Relaxed structures from a DFT study of interstitial Cr at the 90° Shockley partial in Si (Fd-3m)

They can include metastable forms and reference structures, such as a clean host or a free molecule. Learned potentials proposed many of the starting structures, and made any amorphous part.

The defect in the dipole's cell (CrSi576, charge +2, net moment 4.3 μB), relaxed in r2SCAN:
577
Lattice="18.8433 -18.9121 -0.0004 21.0148 18.9121 -0.0003 0 0 15.3992" pbc="T T T"
Si 16.459 -12.985 0.049
Si 23.083 -12.992 0.045
Si 18.675 -12.2 0.041
Si 25.257 -12.159 0.036
Si 11.931 -9.842 0.034
Si 14.171 -9.045 0
Si 9.707 -5.787 0.049
Si 30.751 3.406 0.047
Si 32.955 6.672 0.05
Si 26.255 9.062 0.002
Si 28.494 9.86 0.034
Si 15.171 12.168 0.034
Si 21.756 12.213 0.042
Si 17.346 12.999 0.044
Si 21.009 -16.152 0.106
Si 16.569 -15.345 0.094
Si 7.476 -6.653 0.054
Si 9.696 -3.371 0.069
Si 31.786 -2.895 0.121
Si 5.07 -2.749 0.112
Si 35.375 2.755 0.096
Si 8.647 2.895 0.129
Si 4.344 3.567 0.104
Si 30.719 5.816 0.053
Si 23.971 12.999 0.051
Si 17.247 15.351 0.1
Si 23.872 15.359 0.097
Si 19.424 16.161 0.105
Si 37.954 -0.393 0.196
Si 2.484 0.403 0.198
Si 4.74 -0.394 0.264
Si 35.698 0.4 0.259
Si 31.355 -0.605 0.518
Si 9.09 0.617 0.534
Si 29.053 -0.681 1.366
Si 11.359 0.627 1.422
Si 15.741 -0.396 1.686
Si 22.402 -0.387 1.746
Si 18.003 0.395 1.747
Si 24.66 0.405 1.675
Si 26.369 -5.929 1.839
Si 26.421 -3.59 1.8
Si 13.148 -3.473 1.822
Si 19.897 -3.541 1.822
Si 28.647 -2.942 1.8
Si 15.448 -2.742 1.815
Si 22.132 -2.737 1.81
Si 18.283 2.745 1.811
Si 24.953 2.747 1.813
Si 11.775 2.908 1.781
Si 27.248 3.493 1.822
Si 13.989 3.595 1.798
Si 20.517 3.552 1.822
Si 14.053 5.934 1.84
Si 15.296 -9.831 1.93
Si 21.946 -9.843 1.916
Si 28.52 -9.798 1.862
Si 17.528 -9.052 1.917
Si 24.143 -9.039 1.905
Si 30.74 -6.788 1.857
Si 17.558 -6.689 1.873
Si 24.162 -6.694 1.862
Si 13.085 -5.853 1.879
Si 19.791 -5.901 1.863
Cr 29.66 1.75 1.865
Si 20.629 5.912 1.864
Si 27.337 5.874 1.88
Si 16.258 6.703 1.862
Si 22.86 6.704 1.873
Si 9.686 6.797 1.857
Si 16.282 9.047 1.905
Si 22.898 9.068 1.917
Si 11.905 9.807 1.862
Si 18.478 9.853 1.916
Si 25.129 9.85 1.931
Si 17.699 -16.142 2.029
Si 19.898 -15.349 2.023
Si 13.098 -12.995 1.984
Si 19.787 -12.992 1.973
Si 15.328 -12.201 1.97
Si 21.986 -12.199 1.964
Si 10.815 -9.022 1.961
Si 10.828 -6.618 1.962
Si 32.919 -5.983 1.964
Si 6.32 -5.886 1.985
Si 32.863 -3.651 2.038
Si 6.247 -3.514 2.024
Si 34.997 -2.767 2.037
Si 8.467 -2.65 2.031
Si 5.439 2.767 2.04
Si 34.246 3.551 2.019
Si 7.569 3.659 2.041
Si 7.507 5.991 1.968
Si 29.593 6.638 1.963
Si 29.61 9.042 1.961
Si 18.444 12.209 1.963
Si 25.108 12.221 1.97
Si 20.642 13.003 1.973
Si 20.536 15.36 2.023
Si 22.735 16.152 2.03
Si 1.414 -0.4 2.117
Si 39.021 0.41 2.116
Si 32.042 2.681 2.058
Si 34.644 -0.422 2.209
Si 5.807 0.42 2.213
Si 8.087 -0.313 2.394
Si 32.358 0.314 2.394
Si 12.372 -0.306 3.416
Si 28.007 0.301 3.452
Si 25.718 -0.4 3.58
Si 14.666 0.405 3.587
Si 16.55 -3.538 3.747
Si 23.195 -3.531 3.74
Si 18.811 -2.751 3.743
Si 25.418 -2.746 3.719
Si 12.025 -2.647 3.739
Si 19.078 -0.399 3.679
Si 21.332 0.41 3.679
Si 14.996 2.749 3.715
Si 21.602 2.761 3.744
Si 17.217 3.539 3.738
Si 23.862 3.554 3.747
Si 10.773 3.756 3.731
Si 18.638 -9.839 3.847
Si 25.225 -9.825 3.835
Si 27.423 -9.051 3.789
Si 20.853 -9.049 3.836
Si 14.197 -6.665 3.808
Si 20.882 -6.689 3.793
Si 27.424 -6.731 3.77
Si 29.646 -6.06 3.772
Si 16.451 -5.901 3.793
Si 23.097 -5.889 3.783
Si 29.661 -3.755 3.753
Si 28.33 2.689 3.804
Si 17.323 5.896 3.782
Si 23.966 5.916 3.794
Si 10.779 6.061 3.771
Si 12.998 6.738 3.768
Si 19.537 6.7 3.793
Si 26.219 6.682 3.809
Si 13.002 9.059 3.79
Si 19.571 9.059 3.836
Si 15.199 9.834 3.834
Si 21.786 9.852 3.847
Si 16.569 -15.345 3.948
Si 16.458 -12.985 3.902
Si 23.083 -12.992 3.895
Si 18.674 -12.2 3.892
Si 25.257 -12.159 3.886
Si 11.93 -9.843 3.885
Si 14.17 -9.046 3.851
Si 7.476 -6.653 3.905
Si 9.706 -5.787 3.899
Si 9.696 -3.371 3.919
Si 30.734 3.394 3.938
Si 30.717 5.809 3.895
Si 32.952 6.67 3.906
Si 26.255 9.063 3.851
Si 28.494 9.861 3.886
Si 15.171 12.169 3.885
Si 21.756 12.214 3.892
Si 17.346 12.999 3.895
Si 23.971 12.999 3.901
Si 23.872 15.36 3.947
Si 21.009 -16.152 3.956
Si 31.785 -2.887 3.975
Si 5.07 -2.749 3.962
Si 37.952 -0.393 4.048
Si 2.484 0.403 4.048
Si 35.373 2.757 3.971
Si 8.647 2.895 3.979
Si 4.344 3.567 3.954
Si 17.247 15.352 3.955
Si 19.424 16.161 3.956
Si 4.74 -0.393 4.114
Si 35.695 0.401 4.115
Si 31.337 -0.609 4.383
Si 9.09 0.617 4.383
Si 29.07 -0.619 5.281
Si 11.359 0.627 5.271
Si 15.741 -0.396 5.536
Si 24.668 0.406 5.542
Si 28.645 -2.901 5.641
Si 22.406 -0.386 5.598
Si 18.002 0.395 5.597
Si 11.775 2.908 5.631
Si 13.989 3.595 5.647
Si 28.52 -9.799 5.712
Si 30.741 -6.791 5.71
Si 17.558 -6.69 5.723
Si 24.163 -6.693 5.713
Si 13.085 -5.853 5.729
Si 19.791 -5.901 5.714
Si 26.37 -5.925 5.69
Si 26.43 -3.586 5.652
Si 13.148 -3.473 5.672
Si 19.897 -3.54 5.673
Si 15.447 -2.742 5.665
Si 22.133 -2.736 5.662
Si 18.282 2.745 5.66
Si 24.951 2.752 5.671
Si 27.239 3.512 5.733
Si 20.517 3.552 5.672
Si 14.053 5.934 5.689
Si 20.629 5.912 5.714
Si 27.335 5.888 5.735
Si 16.258 6.703 5.711
Si 22.86 6.704 5.724
Si 9.686 6.797 5.707
Si 11.905 9.806 5.713
Si 13.093 -13.013 5.836
Si 19.787 -12.992 5.823
Si 15.32 -12.207 5.82
Si 21.985 -12.198 5.814
Si 15.294 -9.835 5.78
Si 21.946 -9.843 5.766
Si 17.526 -9.054 5.767
Si 10.815 -9.022 5.812
Si 24.143 -9.038 5.755
Si 10.828 -6.618 5.812
Si 32.919 -5.982 5.814
Si 6.32 -5.885 5.835
Si 7.507 5.99 5.817
Si 29.598 6.634 5.815
Si 16.282 9.048 5.754
Si 29.611 9.039 5.811
Si 22.898 9.068 5.767
Si 18.478 9.853 5.766
Si 25.129 9.851 5.781
Si 18.444 12.209 5.814
Si 25.108 12.222 5.82
Si 20.642 13.003 5.822
Si 17.7 -16.142 5.882
Si 19.898 -15.348 5.873
Si 32.862 -3.65 5.89
Si 6.247 -3.513 5.874
Si 34.992 -2.76 5.888
Si 8.467 -2.649 5.881
Si 31.965 2.651 5.889
Si 5.439 2.767 5.89
Si 34.184 3.528 5.872
Si 7.569 3.659 5.891
Si 20.536 15.36 5.873
Si 22.735 16.152 5.88
Si 1.413 -0.4 5.967
Si 39.021 0.41 5.967
Si 34.625 -0.414 6.061
Si 5.807 0.42 6.062
Si 8.087 -0.313 6.244
Si 32.343 0.316 6.244
Si 12.372 -0.306 7.266
Si 28.043 0.314 7.27
Si 25.75 -0.397 7.437
Si 14.665 0.405 7.436
Si 19.078 -0.399 7.529
Si 21.332 0.41 7.529
Si 27.423 -9.05 7.638
Si 20.883 -6.689 7.643
Si 27.425 -6.73 7.619
Si 29.645 -6.054 7.62
Si 16.451 -5.902 7.643
Si 23.098 -5.887 7.632
Si 29.653 -3.749 7.588
Si 16.55 -3.538 7.596
Si 23.2 -3.53 7.59
Si 18.811 -2.751 7.593
Si 25.422 -2.74 7.567
Si 12.025 -2.647 7.589
Si 14.995 2.749 7.565
Si 28.404 2.652 7.605
Si 21.601 2.761 7.595
Si 17.217 3.539 7.588
Si 23.859 3.554 7.603
Si 10.773 3.756 7.581
Si 17.323 5.897 7.632
Si 23.967 5.917 7.645
Si 10.779 6.061 7.621
Si 12.998 6.738 7.619
Si 19.537 6.7 7.643
Si 13.002 9.058 7.64
Si 23.082 -12.992 7.745
Si 18.672 -12.201 7.741
Si 25.256 -12.159 7.735
Si 11.931 -9.845 7.735
Si 18.638 -9.84 7.697
Si 25.225 -9.825 7.685
Si 14.169 -9.046 7.701
Si 20.853 -9.049 7.686
Si 14.198 -6.665 7.658
Si 9.707 -5.786 7.749
Si 30.721 5.801 7.75
Si 26.219 6.688 7.666
Si 19.571 9.06 7.686
Si 26.254 9.067 7.703
Si 15.199 9.834 7.683
Si 21.786 9.853 7.697
Si 28.495 9.861 7.735
Si 15.171 12.168 7.734
Si 21.756 12.214 7.741
Si 17.345 13.001 7.744
Si 21.009 -16.152 7.806
Si 16.559 -15.347 7.795
Si 16.456 -12.987 7.751
Si 7.476 -6.653 7.754
Si 9.696 -3.371 7.769
Si 31.779 -2.888 7.826
Si 5.07 -2.749 7.812
Si 35.36 2.758 7.81
Si 8.647 2.895 7.828
Si 30.731 3.386 7.772
Si 4.344 3.567 7.804
Si 32.951 6.668 7.754
Si 23.971 13 7.751
Si 17.245 15.354 7.803
Si 23.872 15.36 7.797
Si 19.422 16.162 7.805
Si 37.948 -0.392 7.896
Si 2.484 0.403 7.898
Si 4.741 -0.393 7.964
Si 35.691 0.403 7.962
Si 31.336 -0.611 8.233
Si 9.09 0.618 8.233
Si 29.065 -0.62 9.119
Si 11.359 0.627 9.121
Si 15.741 -0.396 9.385
Si 22.411 -0.385 9.446
Si 18.002 0.395 9.447
Si 24.672 0.407 9.384
Si 26.37 -5.925 9.539
Si 26.432 -3.587 9.499
Si 13.148 -3.473 9.522
Si 19.899 -3.54 9.522
Si 28.647 -2.901 9.484
Si 15.447 -2.742 9.515
Si 22.134 -2.735 9.511
Si 18.281 2.745 9.51
Si 24.969 2.751 9.515
Si 11.775 2.909 9.48
Si 27.268 3.489 9.525
Si 13.989 3.596 9.498
Si 20.514 3.552 9.522
Si 14.053 5.934 9.54
Si 15.295 -9.835 9.63
Si 21.946 -9.843 9.616
Si 28.52 -9.799 9.561
Si 17.526 -9.054 9.617
Si 24.143 -9.038 9.604
Si 30.739 -6.788 9.557
Si 17.559 -6.69 9.573
Si 24.164 -6.694 9.562
Si 13.085 -5.853 9.578
Si 19.791 -5.9 9.563
Si 20.628 5.912 9.564
Si 27.339 5.869 9.58
Si 16.258 6.703 9.561
Si 22.86 6.705 9.573
Si 9.686 6.797 9.557
Si 16.282 9.047 9.604
Si 22.898 9.068 9.617
Si 11.904 9.808 9.562
Si 18.478 9.854 9.615
Si 25.128 9.854 9.631
Si 17.696 -16.142 9.728
Si 19.895 -15.349 9.722
Si 13.094 -13.013 9.683
Si 19.786 -12.992 9.672
Si 15.32 -12.206 9.669
Si 21.985 -12.199 9.663
Si 10.815 -9.022 9.66
Si 10.828 -6.618 9.661
Si 32.919 -5.984 9.664
Si 6.32 -5.886 9.685
Si 32.861 -3.652 9.737
Si 6.247 -3.513 9.724
Si 34.99 -2.759 9.736
Si 8.468 -2.649 9.73
Si 31.963 2.659 9.73
Si 5.439 2.767 9.739
Si 34.184 3.527 9.72
Si 7.569 3.659 9.741
Si 7.507 5.991 9.667
Si 29.597 6.633 9.661
Si 29.611 9.038 9.661
Si 18.443 12.209 9.662
Si 25.107 12.223 9.67
Si 20.641 13.004 9.672
Si 20.536 15.361 9.722
Si 22.735 16.152 9.729
Si 1.413 -0.4 9.816
Si 39.02 0.411 9.814
Si 34.624 -0.412 9.909
Si 5.807 0.42 9.912
Si 8.087 -0.313 10.093
Si 32.345 0.323 10.088
Si 12.372 -0.306 11.115
Si 28.044 0.314 11.107
Si 25.75 -0.397 11.281
Si 14.665 0.405 11.286
Si 29.652 -3.749 11.433
Si 16.55 -3.538 11.446
Si 23.201 -3.53 11.439
Si 18.811 -2.751 11.442
Si 25.423 -2.74 11.414
Si 12.024 -2.647 11.439
Si 19.078 -0.399 11.377
Si 21.333 0.409 11.376
Si 14.996 2.749 11.415
Si 28.405 2.653 11.431
Si 21.602 2.761 11.441
Si 17.217 3.539 11.438
Si 23.861 3.554 11.439
Si 10.773 3.756 11.431
Si 18.638 -9.839 11.547
Si 25.225 -9.825 11.534
Si 27.423 -9.051 11.488
Si 14.17 -9.046 11.55
Si 20.853 -9.048 11.535
Si 14.198 -6.665 11.507
Si 20.884 -6.689 11.493
Si 27.425 -6.731 11.468
Si 29.645 -6.054 11.469
Si 16.451 -5.901 11.493
Si 23.098 -5.887 11.481
Si 17.323 5.897 11.482
Si 23.968 5.916 11.493
Si 10.778 6.061 11.471
Si 12.998 6.739 11.469
Si 19.537 6.7 11.493
Si 26.221 6.684 11.504
Si 13.001 9.06 11.489
Si 19.571 9.06 11.536
Si 26.255 9.064 11.55
Si 15.199 9.832 11.533
Si 21.785 9.853 11.547
Si 16.56 -15.346 11.644
Si 16.457 -12.986 11.599
Si 23.082 -12.992 11.595
Si 18.673 -12.201 11.591
Si 25.256 -12.159 11.585
Si 11.931 -9.845 11.584
Si 7.476 -6.653 11.604
Si 9.706 -5.787 11.598
Si 9.696 -3.371 11.619
Si 30.731 3.386 11.617
Si 30.722 5.8 11.597
Si 32.952 6.669 11.601
Si 28.495 9.86 11.584
Si 15.171 12.166 11.583
Si 21.755 12.214 11.591
Si 17.345 13 11.593
Si 23.971 13 11.601
Si 17.245 15.354 11.65
Si 23.872 15.36 11.647
Si 21.009 -16.152 11.655
Si 31.78 -2.89 11.673
Si 5.07 -2.749 11.662
Si 37.951 -0.393 11.745
Si 2.484 0.402 11.747
Si 35.363 2.758 11.656
Si 8.647 2.895 11.678
Si 4.344 3.567 11.653
Si 19.423 16.161 11.655
Si 4.741 -0.393 11.813
Si 35.695 0.404 11.808
Si 31.341 -0.612 12.075
Si 9.09 0.617 12.083
Si 29.068 -0.623 12.952
Si 11.359 0.627 12.971
Si 15.741 -0.396 13.235
Si 24.668 0.404 13.226
Si 26.431 -3.588 13.346
Si 28.646 -2.901 13.33
Si 22.407 -0.387 13.294
Si 18.002 0.395 13.296
Si 11.775 2.909 13.331
Si 27.245 3.504 13.328
Si 13.989 3.596 13.347
Si 28.52 -9.799 13.411
Si 30.739 -6.788 13.406
Si 17.558 -6.689 13.423
Si 24.163 -6.694 13.411
Si 13.085 -5.853 13.428
Si 19.791 -5.901 13.412
Si 26.37 -5.926 13.387
Si 13.148 -3.473 13.371
Si 19.898 -3.54 13.371
Si 15.447 -2.741 13.364
Si 22.133 -2.736 13.359
Si 18.283 2.745 13.36
Si 24.954 2.749 13.36
Si 20.517 3.552 13.37
Si 14.052 5.934 13.389
Si 20.629 5.912 13.413
Si 27.337 5.879 13.427
Si 16.258 6.703 13.411
Si 22.861 6.704 13.421
Si 9.686 6.797 13.407
Si 11.904 9.808 13.412
Si 13.095 -13.011 13.531
Si 19.787 -12.992 13.522
Si 15.322 -12.206 13.518
Si 21.986 -12.199 13.513
Si 15.295 -9.835 13.479
Si 21.947 -9.843 13.465
Si 17.527 -9.053 13.466
Si 10.815 -9.022 13.509
Si 24.143 -9.038 13.454
Si 10.828 -6.618 13.511
Si 32.92 -5.986 13.513
Si 6.32 -5.886 13.534
Si 7.507 5.99 13.517
Si 29.598 6.633 13.507
Si 16.282 9.047 13.454
Si 29.611 9.039 13.51
Si 22.898 9.067 13.467
Si 25.129 9.85 13.48
Si 18.478 9.853 13.465
Si 18.443 12.208 13.512
Si 25.108 12.221 13.52
Si 20.642 13.003 13.522
Si 17.7 -16.142 13.575
Si 19.898 -15.348 13.571
Si 32.864 -3.655 13.581
Si 6.247 -3.514 13.573
Si 34.993 -2.762 13.585
Si 8.467 -2.649 13.58
Si 31.972 2.651 13.569
Si 5.439 2.767 13.589
Si 34.189 3.529 13.567
Si 7.569 3.659 13.59
Si 20.536 15.36 13.571
Si 22.735 16.152 13.579
Si 1.414 -0.4 13.666
Si 39.022 0.41 13.663
Si 34.634 -0.415 13.756
Si 5.807 0.42 13.762
Si 8.087 -0.313 13.943
Si 32.356 0.318 13.928
Si 28.027 0.303 14.934
Si 12.373 -0.306 14.965
Si 25.733 -0.403 15.129
Si 14.666 0.405 15.136
Si 19.077 -0.399 15.227
Si 21.331 0.409 15.225
Si 28.353 2.672 15.239
Si 27.423 -9.05 15.338
Si 20.882 -6.689 15.342
Si 27.425 -6.729 15.317
Si 29.645 -6.054 15.32
Si 16.452 -5.901 15.342
Si 23.097 -5.889 15.331
Si 29.656 -3.747 15.279
Si 16.55 -3.538 15.296
Si 23.197 -3.532 15.289
Si 18.811 -2.751 15.292
Si 25.42 -2.746 15.261
Si 12.025 -2.647 15.289
Si 14.996 2.749 15.264
Si 21.602 2.761 15.292
Si 17.218 3.539 15.288
Si 23.861 3.555 15.292
Si 10.773 3.756 15.281
Si 17.323 5.896 15.332
Si 23.966 5.916 15.342
Si 10.778 6.061 15.321
Si 12.998 6.739 15.318
Si 19.537 6.7 15.342
Si 13.002 9.059 15.339
Si 18.638 -9.839 15.396
Si 25.226 -9.825 15.384
Si 20.854 -9.049 15.385
Si 14.197 -6.664 15.357
Si 26.22 6.681 15.357
Si 19.571 9.059 15.386
Si 15.199 9.833 15.384
Si 21.786 9.852 15.396
